Relaxed structures from a DFT study of an In dangling bond (backed by two As and one O) near the interface of HfO2 on In-terminated InAs(001)

They can include metastable forms and reference structures, such as a clean host or a free molecule. Learned potentials proposed many of the starting structures, and made any amorphous part.

A reaction's end (As40H3Hf42In48O95, charge +1), relaxed in HSE06:
228
Lattice="12.2171 0 0 0 12.2171 0 -0.5656 0.4822 28.2393" pbc="T T T"
O 0.948 0.744 0.048
In 12.103 2.76 0.278
In 5.928 3.288 0.253
In 8.626 6.899 0.418
In 9.312 11.908 0.464
In 2.882 0.086 0.797
In 2.757 6.554 0.792
As 10.667 7.969 1.633
As 1.233 4.642 1.744
As 7.399 4.913 1.736
As 7.371 10.796 1.792
As 10.402 1.623 1.853
As 4.574 1.692 1.943
As 4.54 8.045 1.884
As 1.306 10.686 2.069
In 11.908 6.232 3.223
In 2.907 3.244 3.283
In 8.881 3.293 3.281
In 9.027 9.293 3.263
In 5.985 0.119 3.441
In 12.003 0.14 3.394
In 5.905 6.343 3.381
In 2.909 9.276 3.537
As 1.361 1.714 4.825
As 10.453 4.736 4.837
As 1.277 7.679 4.85
As 7.465 1.726 4.895
As 4.356 4.79 4.858
As 7.493 7.831 4.862
As 10.445 10.842 4.884
As 4.434 10.861 4.981
In 12.035 3.221 6.343
In 12.012 9.286 6.343
In 2.845 0.192 6.393
In 8.964 0.167 6.417
In 5.878 3.24 6.369
In 2.809 6.242 6.423
In 8.955 6.27 6.381
In 5.971 9.315 6.44
As 4.34 1.735 7.921
As 10.53 1.685 7.888
As 7.391 4.779 7.895
As 4.381 7.781 7.898
As 10.49 7.782 7.907
As 1.346 10.808 7.869
As 1.272 4.75 7.96
As 7.475 10.844 7.982
In 8.983 3.257 9.323
In 5.854 0.159 9.393
In 2.871 9.301 9.424
In 12.023 12.31 9.379
In 2.814 3.241 9.467
In 5.866 6.278 9.457
In 11.991 6.313 9.492
In 8.994 9.264 9.487
As 7.435 1.736 10.786
As 1.254 1.669 10.916
As 4.288 4.827 11.01
As 10.396 4.792 10.953
As 1.333 7.838 11.024
As 7.406 7.763 11.023
As 10.638 10.71 10.975
As 4.399 10.806 10.955
In 8.961 12.315 12.134
In 5.972 3.303 12.309
In 11.905 3.208 12.384
In 2.802 12.341 12.362
In 2.766 6.332 12.628
In 8.913 6.266 12.592
In 5.919 9.312 12.559
In -0.02 9.346 12.732
As 4.465 1.67 13.646
As 10.207 1.698 13.74
As 7.634 10.884 13.838
As 1.192 4.632 14.018
As 7.312 4.69 14.129
As 10.562 7.673 14.134
As 4.286 7.932 14.174
As 1.49 11.049 14.231
In 5.936 12.373 15.134
In 3.027 3.157 15.172
In 11.802 0.418 15.294
In 9.302 9.571 15.448
In 8.504 2.744 15.49
In 11.491 5.598 15.544
In 5.542 6.055 15.5
In 3.226 9.718 15.903
O 3.886 4.859 16.05
O 10.984 10.794 15.995
O 10.046 4.182 16.119
O 5.133 10.802 16.229
O 2.603 1.713 16.532
O 6.642 1.667 16.462
H 8.196 9.134 16.725
O -0.235 1.98 16.788
H 8.181 7.474 17.147
O 9.341 1.765 17.211
O 1.482 9.247 17.247
O 10.832 8.319 17.646
O 11.743 5.401 17.715
O 5.554 6.283 17.671
O 8.259 6.674 17.692
Hf 11.827 10.101 17.703
Hf 10.658 3.259 17.815
O 4.085 9.043 17.813
Hf 1.39 1.691 17.985
Hf 3.826 5.196 18.061
Hf 5.659 10.351 18.181
O 0.73 11.929 18.235
Hf 5.813 1.782 18.295
O 4.615 3.27 18.281
O 7.5 11.421 18.542
O 4.887 12.249 18.52
O 2.219 3.884 18.564
Hf 10.196 6.732 18.63
O 10.073 10.92 18.582
O 2.315 6.534 18.663
Hf 9.032 0.534 18.819
Hf 2.446 8.695 18.947
O 6.97 8.911 18.928
O 9.648 4.646 19.106
O 0.052 3.112 19.18
Hf 6.699 6.869 19.245
O 7.511 2.051 19.313
Hf 0.749 5.166 19.434
O 2.526 1.206 19.631
O 0.431 9.628 19.626
O 9.994 2.169 19.657
Hf 8.643 9.982 19.738
O 2.879 10.55 19.734
O 9.003 7.815 19.916
O 4.328 5.008 20.041
O 11.752 6.879 19.998
O 7.204 5.131 20.127
O 4.811 7.626 20.155
Hf 3.371 3.161 20.274
Hf 8.432 3.533 20.346
O 5.303 10.376 20.255
Hf 1.226 11.543 20.316
O 4.967 1.857 20.445
Hf 4.227 12.074 20.48
O 11.727 12.548 20.564
O 9.022 11.87 20.729
O 2.125 4.976 20.967
O 1.929 7.921 20.971
Hf 11.534 2.394 21.089
O 10.263 9.563 21.226
Hf 0.001 8.482 21.279
O -0.283 4.533 21.384
Hf 3.517 6.514 21.362
O 6.961 7.341 21.572
Hf 5.682 8.931 21.586
O 1.301 2.554 21.731
O 7.706 9.802 21.721
O 2.635 12.182 21.803
O 5.818 12.335 21.896
O 6.96 3.314 22.037
O 9.726 3.261 21.987
O 8.923 5.871 22.048
Hf 8.941 7.987 22.035
O 0.422 10.451 22.143
Hf 10.592 11.536 22.081
O 3.733 2.965 22.301
Hf 6.96 5.326 22.419
O 5.061 5.703 22.504
Hf 5.494 1.96 22.587
O 11.217 1.201 22.703
O 10.915 7.491 22.661
O 4.174 8.161 22.707
Hf 10.591 5.104 22.823
Hf 1.454 4.491 22.863
Hf 2.316 1.465 23.212
Hf 7.174 11.45 23.202
O 2.781 5.906 23.253
O 5.63 10.127 23.3
O 9.056 12.291 23.39
O 0.122 5.639 23.819
Hf 9.858 1.959 23.99
O 8.644 8.074 23.996
O 10.859 10.648 24.039
O 4.083 1.054 24.051
O 6.708 1.094 24.079
O 11.106 3.53 24.13
O 1.026 0.429 24.345
O 1.858 3.168 24.293
O 6.869 5.345 24.401
Hf 4.536 6.148 24.428
Hf 0.728 10.608 24.387
Hf 4.263 9.267 24.565
O 9.863 5.753 24.688
O 0.411 8.601 24.714
O 2.752 10.597 24.725
Hf 10.621 7.844 24.823
O 8.413 3.04 24.9
O 5.78 7.831 25.02
O 7.797 10.558 24.984
O 3.214 7.64 25.252
O 4.144 4.521 25.364
O 10.661 0.962 25.528
Hf 11.619 4.818 25.717
Hf 7.494 8.593 25.723
Hf 9.651 11.219 25.69
Hf 8.303 4.875 25.933
Hf 7.026 1.841 25.959
Hf 3.913 12.254 26
Hf 1.371 7.382 26.124
O 9.738 9.149 26.056
O 5.033 10.424 26.077
O 1.408 5.349 26.167
Hf 0.372 1.018 26.302
Hf 2.566 3.669 26.274
O 11.568 6.823 26.254
O 0.215 11.123 26.323
O 2.445 1.464 26.436
O 0.288 3.137 26.586
O 8.12 6.773 26.623
O 8.249 0.51 26.656
O 5.3 1.249 26.652
O 6.942 3.638 26.998
O 10.066 4.36 26.972
H 2.894 6.725 27.437
O 6.926 8.898 27.657
O 10.105 11.191 27.698
O 1.018 8.464 27.762
O 3.436 4.065 27.946
O 3.511 11.522 27.862
In -0.39 10.027 28.206
In 5.19 10.117 28.227

A reaction's end (As40H3Hf42In48O95, charge +1), relaxed in HSE06:
228
Lattice="12.2171 0 0 0 12.2171 0 -0.5656 0.4822 28.2393" pbc="T T T"
O 1.029 0.722 0.066
In 5.889 3.27 0.226
In 0.1 2.674 0.411
In 8.619 6.886 0.392
In 9.332 11.909 0.455
In 2.795 6.545 0.748
In 2.911 0.034 0.86
As 10.677 7.939 1.612
As 7.402 4.882 1.711
As 10.447 1.613 1.846
As 1.313 4.645 1.798
As 7.402 10.786 1.798
As 4.566 8.031 1.873
As 4.604 1.667 1.963
As 1.302 10.639 2.087
In 11.924 6.221 3.225
In 2.97 3.22 3.33
In 8.909 3.284 3.26
In 9.057 9.264 3.258
In 12.017 0.114 3.413
In 5.938 6.321 3.367
In 6.03 0.103 3.456
In 2.937 9.243 3.539
As 1.401 1.676 4.839
As 10.486 4.705 4.836
As 7.521 1.708 4.899
As 4.421 4.771 4.886
As 1.314 7.645 4.858
As 7.534 7.79 4.864
As 10.482 10.799 4.897
As 4.472 10.83 4.979
In 12.074 3.191 6.344
In 9.01 0.135 6.42
In 2.894 0.156 6.409
In 5.942 3.212 6.388
In 2.854 6.216 6.433
In 8.99 6.225 6.395
In 6.019 9.287 6.431
In 12.067 9.258 6.357
As 10.583 1.643 7.895
As 4.409 1.692 7.932
As 7.458 4.721 7.942
As 4.447 7.747 7.899
As 10.53 7.752 7.905
As 1.413 10.764 7.897
As 1.319 4.715 7.96
As 7.524 10.809 7.982
In 9.035 3.168 9.374
In 2.974 9.273 9.447
In -0.142 12.272 9.386
In 5.928 12.342 9.414
In 2.875 3.208 9.457
In 5.925 6.249 9.47
In -0.18 6.286 9.478
In 9.04 9.23 9.491
As 1.334 1.618 10.903
As 7.525 1.619 10.875
As 10.453 4.759 10.944
As 4.354 4.78 11.006
As 7.455 7.748 11.047
As 1.413 7.791 10.998
As 10.685 10.67 10.984
As 4.52 10.761 11.003
In -0.24 3.164 12.34
In 6.042 3.258 12.305
In 9.029 12.177 12.295
In 2.902 12.313 12.358
In 8.94 6.206 12.579
In 2.833 6.292 12.619
In 0.097 9.342 12.677
In 6.017 9.268 12.669
As 4.558 1.629 13.665
As 10.258 1.714 13.732
As 1.297 4.538 13.98
As 10.732 7.547 14.029
As 7.333 4.681 14.126
As 7.796 10.719 14.122
As 4.274 7.926 14.183
As 1.547 11.061 14.212
In 3.137 3.13 15.208
In 6.026 12.354 15.178
In -0.302 0.514 15.273
In 8.541 2.754 15.486
In 11.606 5.487 15.49
In 5.564 6.067 15.486
In 9.765 9.397 15.553
H 7.259 8.225 15.685
In 3.198 9.717 15.94
O 11.172 10.893 16.015
O 10.097 4.165 16.095
O 3.906 4.877 16.062
H 7.598 7.75 16.169
O 5.124 10.813 16.215
O 6.667 1.712 16.461
O 2.684 1.727 16.595
O -0.154 2.036 16.79
O 9.393 1.764 17.183
O 1.504 9.277 17.316
O 10.64 8.486 17.41
O 5.584 6.344 17.638
O 8.376 6.547 17.645
O 11.767 5.443 17.659
Hf 10.685 3.27 17.82
O 4.073 9.086 17.801
Hf -0.264 10.242 17.768
Hf 1.444 1.767 18.031
Hf 3.836 5.301 18.067
Hf 5.633 10.387 18.171
Hf 5.815 1.842 18.291
O 4.656 3.375 18.317
O 0.755 11.987 18.289
Hf 10.185 6.769 18.445
O 2.24 3.937 18.55
O 7.509 11.433 18.479
O 4.883 12.314 18.499
O 10.076 10.936 18.575
O 2.269 6.565 18.682
Hf 9.038 0.548 18.79
O 6.959 8.936 18.819
Hf 7.028 6.842 19
O 9.721 4.652 19.114
Hf 2.532 8.706 19.085
O 0.07 3.15 19.197
O 7.531 2.062 19.276
Hf 0.732 5.216 19.438
O 10.005 2.173 19.63
O 2.565 1.316 19.681
O 0.419 9.665 19.67
Hf 8.604 10.009 19.715
O 8.991 7.816 19.832
O 2.864 10.62 19.767
O 11.711 6.944 19.897
O 4.316 5.144 20.038
O 7.203 5.104 20.054
Hf 3.441 3.25 20.244
O 4.305 7.953 20.183
O 5.323 10.462 20.229
Hf 8.448 3.552 20.311
O 5.014 1.913 20.426
Hf 1.204 11.551 20.433
Hf 4.217 12.146 20.463
O 11.711 0.35 20.577
O 8.982 11.886 20.71
O 2.1 4.941 20.979
Hf 11.506 2.425 21.102
O 1.788 7.887 21.078
O 10.185 9.572 21.221
Hf -0.107 8.462 21.257
O -0.325 4.602 21.381
Hf 3.417 6.543 21.404
O 6.837 7.346 21.405
Hf 5.566 8.937 21.525
O 7.631 9.792 21.668
O 1.19 2.563 21.837
O 2.624 12.213 21.832
O 5.776 12.367 21.901
O 6.936 3.324 22.01
O 9.7 3.292 21.967
O 8.831 5.891 22.026
Hf 8.837 7.988 21.991
Hf 10.537 11.553 22.082
O 0.368 10.479 22.157
O 3.705 2.942 22.275
Hf 6.857 5.335 22.31
O 4.958 5.666 22.482
Hf 5.482 1.983 22.595
O 10.821 7.477 22.62
O 11.125 1.213 22.692
Hf 10.514 5.133 22.811
O 4.175 8.096 22.78
Hf 1.367 4.516 22.883
Hf 2.295 1.502 23.242
O 5.557 10.128 23.247
Hf 7.117 11.44 23.184
O 2.693 5.92 23.294
O 9.001 12.281 23.398
O 0.034 5.666 23.844
O 8.566 8.109 23.945
Hf 9.816 1.966 24.01
O 10.82 10.664 24.044
O 4.07 1.088 24.076
O 6.668 1.076 24.087
O 11.043 3.549 24.132
O 0.968 0.448 24.333
O 1.832 3.208 24.315
O 6.781 5.391 24.31
Hf 4.508 6.182 24.409
Hf 0.697 10.616 24.383
O 9.778 5.79 24.649
Hf 4.226 9.281 24.575
O 0.348 8.609 24.696
O 2.72 10.624 24.715
Hf 10.557 7.847 24.789
O 8.331 3.044 24.862
O 7.731 10.573 24.974
O 5.725 7.851 25.058
O 3.154 7.674 25.258
O 4.088 4.587 25.403
O 10.631 0.958 25.529
Hf 11.5 4.826 25.748
Hf 7.449 8.609 25.717
Hf 9.594 11.22 25.666
Hf 8.21 4.897 25.876
Hf 6.99 1.836 25.955
O 9.666 9.15 26.024
Hf 3.89 12.281 25.998
Hf 1.31 7.373 26.094
O 5.016 10.448 26.068
O 1.312 5.346 26.215
O 11.487 6.846 26.241
Hf 0.356 1.018 26.293
Hf 2.52 3.706 26.277
O 0.232 11.132 26.332
O 2.414 1.487 26.388
O 0.194 3.128 26.618
O 8.045 6.787 26.597
O 8.224 0.516 26.662
O 5.272 1.261 26.684
O 9.912 4.417 26.902
O 6.86 3.651 26.954
H 2.893 6.708 27.392
O 1.001 8.443 27.748
O 6.922 8.921 27.664
O 10.105 11.182 27.673
O 3.506 11.523 27.865
O 3.379 4.036 27.978
In -0.387 10.024 28.189
In 5.196 10.136 28.219

A reaction's end (As40H3Hf42In48O95, charge +1), relaxed in r2SCAN:
228
Lattice="12.2171 0 0 0 12.2171 0 -0.5656 0.4822 28.2393" pbc="T T T"
O 0.915 0.735 0.044
In 5.918 3.26 0.235
In 12.079 2.758 0.265
In 8.628 6.892 0.414
In 9.296 11.921 0.454
In 2.872 0.087 0.77
In 2.776 6.535 0.775
As 10.676 7.965 1.613
As 1.228 4.637 1.719
As 7.389 4.904 1.715
As 7.365 10.795 1.782
As 10.387 1.627 1.851
As 4.571 1.676 1.935
As 4.545 8.04 1.875
As 1.302 10.674 2.044
In 11.916 6.228 3.211
In 9.034 9.294 3.247
In 2.904 3.243 3.261
In 8.87 3.299 3.276
In 5.985 0.11 3.441
In 12.005 0.134 3.373
In 5.911 6.339 3.373
In 2.906 9.274 3.524
As 1.36 1.712 4.809
As 10.452 4.738 4.829
As 4.353 4.787 4.846
As 1.276 7.675 4.843
As 7.46 1.726 4.893
As 7.499 7.832 4.852
As 10.447 10.843 4.874
As 4.43 10.855 4.978
In 12.036 3.22 6.333
In 12.011 9.285 6.337
In 2.841 0.192 6.387
In 8.964 0.166 6.412
In 5.873 3.241 6.366
In 2.809 6.238 6.419
In 8.957 6.271 6.379
In 5.974 9.312 6.436
As 4.335 1.735 7.92
As 10.533 1.684 7.885
As 7.389 4.78 7.893
As 4.381 7.779 7.895
As 10.491 7.784 7.907
As 1.346 10.805 7.866
As 1.269 4.75 7.958
As 7.476 10.844 7.982
In 8.985 3.258 9.321
In 5.852 0.161 9.392
In 2.871 9.297 9.428
In 12.025 12.309 9.379
In 2.81 3.242 9.471
In 5.865 6.279 9.46
In 11.993 6.316 9.497
In 8.995 9.263 9.491
As 7.436 1.738 10.786
As 1.25 1.67 10.921
As 4.285 4.829 11.014
As 10.395 4.795 10.955
As 1.334 7.838 11.037
As 7.403 7.766 11.029
As 10.643 10.708 10.979
As 4.4 10.806 10.958
In 8.963 12.315 12.136
In 5.978 3.313 12.312
In 11.901 3.209 12.393
In 2.804 12.344 12.366
In 2.762 6.325 12.646
In 8.912 6.268 12.599
In 5.919 9.316 12.572
In -0.019 9.351 12.749
As 4.47 1.676 13.65
As 10.2 1.702 13.748
As 7.646 10.881 13.85
As 1.187 4.622 14.039
As 7.314 4.696 14.139
As 10.557 7.677 14.148
As 4.279 7.938 14.183
As 1.493 11.061 14.244
In 5.944 12.376 15.133
In 3.032 3.152 15.19
In 11.801 0.429 15.307
In 8.488 2.735 15.504
In 5.547 6.068 15.508
In 9.298 9.563 15.482
In 11.479 5.598 15.554
In 3.223 9.725 15.912
O 10.982 10.796 16.004
O 10.023 4.183 16.14
O 3.879 4.872 16.054
O 5.145 10.794 16.23
O 2.633 1.687 16.55
O 6.656 1.675 16.469
H 8.17 9.139 16.749
O -0.217 2.015 16.779
H 8.166 7.463 17.143
O 9.363 1.737 17.213
O 1.479 9.234 17.255
O 10.819 8.319 17.636
O 11.743 5.396 17.723
O 5.546 6.292 17.684
O 8.253 6.663 17.694
Hf 11.83 10.1 17.707
Hf 10.658 3.254 17.824
O 4.092 9.036 17.822
Hf 1.396 1.691 17.987
Hf 3.825 5.195 18.067
Hf 5.664 10.352 18.18
O 0.725 11.929 18.222
Hf 5.811 1.784 18.298
O 4.62 3.273 18.26
O 7.497 11.423 18.546
O 4.879 12.25 18.515
O 2.216 3.877 18.565
Hf 10.192 6.73 18.631
O 10.077 10.916 18.596
O 2.312 6.531 18.676
Hf 9.035 0.53 18.828
O 6.969 8.91 18.941
Hf 2.452 8.687 18.955
O 9.648 4.65 19.12
O 0.052 3.108 19.189
O 7.509 2.052 19.32
Hf 6.699 6.866 19.251
Hf 0.741 5.163 19.44
O 2.521 1.193 19.637
O 0.425 9.628 19.633
O 9.992 2.17 19.666
Hf 8.643 9.977 19.744
O 2.876 10.548 19.731
O 9.002 7.809 19.919
O 11.752 6.885 20
O 4.328 4.994 20.051
O 7.195 5.124 20.126
O 4.799 7.624 20.153
Hf 3.351 3.158 20.293
O 5.3 10.375 20.255
Hf 1.224 11.543 20.319
O 4.957 1.867 20.446
Hf 8.431 3.532 20.354
Hf 4.224 12.074 20.478
O 11.718 12.545 20.55
O 9.01 11.873 20.748
O 2.119 4.985 20.975
O 1.931 7.923 20.988
Hf 11.536 2.393 21.091
O 10.264 9.564 21.229
Hf 0.004 8.479 21.287
O -0.286 4.535 21.383
Hf 3.515 6.513 21.366
O 6.957 7.338 21.577
Hf 5.679 8.93 21.584
O 1.321 2.557 21.708
O 7.707 9.802 21.724
O 2.637 12.175 21.812
O 5.825 12.339 21.881
O 6.962 3.311 22.044
O 9.726 3.253 21.999
O 8.922 5.865 22.043
Hf 8.942 7.986 22.04
O 0.43 10.459 22.145
Hf 10.593 11.537 22.083
O 3.736 2.986 22.317
Hf 6.959 5.324 22.425
O 5.061 5.7 22.505
Hf 5.492 1.965 22.583
O 11.245 1.198 22.71
O 10.913 7.482 22.66
O 4.17 8.166 22.704
Hf 10.594 5.11 22.823
Hf 1.455 4.497 22.873
Hf 2.312 1.464 23.21
Hf 7.183 11.453 23.18
O 2.786 5.902 23.271
O 5.63 10.138 23.293
O 9.064 12.303 23.394
O 0.127 5.657 23.825
Hf 9.863 1.969 23.981
O 8.642 8.071 23.999
O 10.858 10.645 24.031
O 4.08 1.052 24.051
O 6.704 1.092 24.073
O 11.129 3.532 24.126
O 1.032 0.429 24.346
O 1.857 3.164 24.296
O 6.857 5.35 24.408
Hf 4.55 6.137 24.438
Hf 0.734 10.603 24.375
Hf 4.267 9.269 24.558
O 9.862 5.751 24.687
O 0.418 8.595 24.698
O 2.755 10.595 24.726
Hf 10.624 7.843 24.828
O 8.416 3.053 24.882
O 5.788 7.831 25.016
O 7.805 10.56 24.968
O 3.225 7.639 25.247
O 4.156 4.506 25.376
O 10.661 0.975 25.528
Hf 11.625 4.819 25.718
Hf 7.49 8.606 25.718
Hf 9.654 11.228 25.679
Hf 7.024 1.85 25.942
Hf 8.305 4.88 25.933
Hf 3.924 12.257 25.991
Hf 1.382 7.38 26.111
O 9.757 9.157 26.06
O 5.059 10.435 26.059
O 1.415 5.346 26.164
Hf 0.365 1.013 26.3
Hf 2.563 3.659 26.28
O 11.568 6.825 26.263
O 0.202 11.115 26.312
O 2.445 1.455 26.46
O 8.24 0.515 26.635
O 0.294 3.134 26.577
O 8.13 6.782 26.608
O 5.294 1.274 26.658
O 6.947 3.647 26.988
O 10.067 4.355 26.974
H 2.914 6.726 27.419
O 1.042 8.467 27.745
O 6.932 8.905 27.654
O 10.096 11.205 27.69
O 3.507 11.506 27.845
O 3.409 4.075 27.961
In -0.407 10.008 28.18
In 5.185 10.111 28.22

A reaction's end (As40H3Hf42In48O95, charge +1), relaxed in r2SCAN:
228
Lattice="12.2171 0 0 0 12.2171 0 -0.5656 0.4822 28.2393" pbc="T T T"
O 0.884 0.733 0.046
In 5.9 3.262 0.224
In 12.045 2.758 0.255
In 8.624 6.877 0.415
In 9.294 11.905 0.461
In 2.86 0.1 0.752
In 2.765 6.523 0.766
As 10.669 7.96 1.611
As 1.213 4.631 1.713
As 7.379 4.897 1.712
As 7.357 10.79 1.786
As 10.373 1.621 1.854
As 4.566 1.675 1.93
As 4.533 8.031 1.869
As 1.303 10.682 2.041
In 2.899 3.246 3.25
In 11.913 6.228 3.207
In 9.031 9.292 3.243
In 8.862 3.301 3.274
In 5.981 0.113 3.437
In 12.005 0.138 3.369
In 5.907 6.339 3.367
In 2.904 9.277 3.515
As 1.361 1.716 4.805
As 10.45 4.739 4.825
As 4.35 4.789 4.839
As 1.275 7.68 4.837
As 7.498 7.833 4.847
As 7.457 1.729 4.89
As 10.446 10.846 4.867
As 4.43 10.857 4.973
In 12.042 3.227 6.327
In 12.014 9.292 6.328
In 2.846 0.2 6.379
In 8.971 0.175 6.402
In 5.875 3.25 6.359
In 2.813 6.247 6.41
In 8.961 6.279 6.372
In 5.979 9.319 6.428
As 4.341 1.744 7.913
As 10.538 1.694 7.879
As 7.392 4.791 7.885
As 4.388 7.787 7.887
As 10.497 7.792 7.901
As 1.35 10.813 7.857
As 1.277 4.758 7.951
As 7.485 10.852 7.971
In 8.997 3.278 9.311
In 5.869 0.175 9.379
In 2.883 9.312 9.415
In -0.183 12.319 9.369
In 2.823 3.256 9.463
In 5.872 6.29 9.454
In 12.006 6.329 9.486
In 9.003 9.277 9.482
As 7.446 1.759 10.775
As 1.263 1.681 10.909
As 10.41 4.811 10.948
As 4.414 10.825 10.942
As 4.298 4.84 11.011
As 1.355 7.846 11.023
As 7.416 7.777 11.02
As 10.66 10.712 10.973
In 8.999 12.351 12.104
In 6.003 3.338 12.313
In 11.924 3.227 12.38
In 2.824 12.364 12.353
In 5.905 9.309 12.55
In 2.779 6.339 12.643
In 8.938 6.295 12.592
In 0.013 9.355 12.739
As 4.46 1.725 13.643
As 10.228 1.718 13.742
As 7.596 10.957 13.795
As 1.19 4.644 14.042
As 7.357 4.709 14.133
As 10.569 7.717 14.143
As 4.287 7.953 14.182
As 1.533 11.069 14.231
In 5.904 12.424 15.141
In 3.047 3.203 15.215
In 11.862 0.461 15.279
In 9.318 9.744 15.325
In 8.513 2.733 15.508
In 5.598 6.097 15.488
In 11.46 5.596 15.551
In 3.227 9.722 15.941
O 11.066 10.835 16.03
O 3.911 4.92 16.062
O 10.044 4.15 16.174
O 5.161 10.816 16.216
O 6.685 1.719 16.449
O 2.748 1.742 16.609
O -0.122 2.014 16.781
H 8.598 9.24 16.849
O 9.437 1.675 17.177
H 10.012 8.586 17.282
O 1.541 9.261 17.308
O 5.608 6.346 17.648
O 10.878 8.29 17.641
O 11.768 5.356 17.718
O 8.418 6.525 17.705
Hf -0.218 10.245 17.74
Hf 10.722 3.185 17.826
O 4.115 9.062 17.804
Hf 1.488 1.739 18.033
Hf 3.864 5.301 18.067
Hf 5.675 10.367 18.174
Hf 5.835 1.826 18.282
O 4.704 3.38 18.313
O 0.786 11.96 18.265
O 2.279 3.911 18.549
O 7.544 11.382 18.492
O 4.91 12.294 18.487
Hf 10.172 6.537 18.642
O 10.131 10.856 18.611
O 2.284 6.542 18.691
Hf 9.084 0.476 18.791
O 6.935 8.891 18.942
Hf 7.03 6.811 19.028
Hf 2.564 8.682 19.083
O 0.112 3.084 19.207
O 9.756 4.568 19.205
O 7.555 1.997 19.271
Hf 0.779 5.154 19.452
O 10.025 2.113 19.643
O 2.614 1.3 19.677
O 0.447 9.623 19.666
Hf 8.632 9.955 19.736
O 2.888 10.606 19.742
O 9.013 7.765 19.889
O 4.363 5.137 20.048
O 11.754 6.851 19.994
O 7.247 5.056 20.078
Hf 3.488 3.234 20.244
O 4.34 7.923 20.176
O 5.338 10.456 20.234
O 5.056 1.902 20.425
Hf 8.435 3.457 20.358
Hf 1.224 11.493 20.453
Hf 4.239 12.134 20.458
O 11.736 12.521 20.56
O 9.001 11.845 20.723
O 2.145 4.913 20.992
Hf 11.537 2.376 21.109
O 1.836 7.875 21.098
O 10.218 9.538 21.242
Hf -0.07 8.424 21.272
O -0.294 4.536 21.388
Hf 3.458 6.526 21.418
O 6.862 7.306 21.448
Hf 5.603 8.916 21.511
O 7.664 9.768 21.696
O 1.232 2.521 21.822
O 2.653 12.17 21.834
O 5.796 12.349 21.906
O 9.719 3.23 21.995
O 6.973 3.283 22.033
Hf 8.868 7.965 22.032
O 8.873 5.863 22.051
Hf 10.56 11.515 22.088
O 0.403 10.453 22.168
O 3.732 2.929 22.279
Hf 6.899 5.308 22.339
O 4.995 5.625 22.512
Hf 5.499 1.958 22.612
O 11.188 1.164 22.705
O 10.852 7.454 22.653
Hf 10.557 5.1 22.814
O 4.21 8.073 22.773
Hf 1.414 4.473 22.887
Hf 2.313 1.462 23.236
O 5.579 10.11 23.24
Hf 7.144 11.418 23.183
O 2.726 5.89 23.314
O 9.023 12.274 23.383
O 0.082 5.645 23.829
Hf 9.835 1.949 23.985
O 8.594 8.064 23.986
O 10.832 10.634 24.042
O 4.084 1.063 24.09
O 6.691 1.061 24.097
O 11.1 3.514 24.123
O 1.011 0.425 24.349
O 1.879 3.168 24.319
O 6.856 5.351 24.344
Hf 4.525 6.146 24.434
Hf 0.715 10.593 24.393
Hf 4.257 9.261 24.567
O 9.829 5.741 24.677
O 0.378 8.586 24.698
O 2.737 10.586 24.723
Hf 10.588 7.83 24.817
O 8.383 3.03 24.878
O 7.762 10.545 24.97
O 5.758 7.819 25.062
O 3.19 7.651 25.258
O 4.138 4.532 25.41
O 10.635 0.953 25.527
Hf 11.586 4.812 25.717
Hf 7.467 8.591 25.733
Hf 9.618 11.209 25.679
Hf 8.259 4.877 25.892
Hf 7.006 1.833 25.957
Hf 3.914 12.256 26.005
Hf 1.351 7.373 26.106
O 9.712 9.139 26.051
O 5.052 10.438 26.056
O 1.376 5.341 26.179
Hf 0.342 1.01 26.302
Hf 2.541 3.671 26.296
O 11.528 6.82 26.258
O 0.201 11.11 26.325
O 2.426 1.447 26.484
O 8.223 0.496 26.647
O 0.265 3.126 26.57
O 8.1 6.765 26.608
O 5.28 1.266 26.691
O 6.913 3.648 26.971
O 10.028 4.342 26.959
H 2.896 6.719 27.409
O 1.018 8.456 27.744
O 6.925 8.902 27.669
O 10.082 11.183 27.685
O 3.497 11.492 27.854
O 3.382 4.078 27.985
In -0.41 10.007 28.189
In 5.175 10.106 28.224
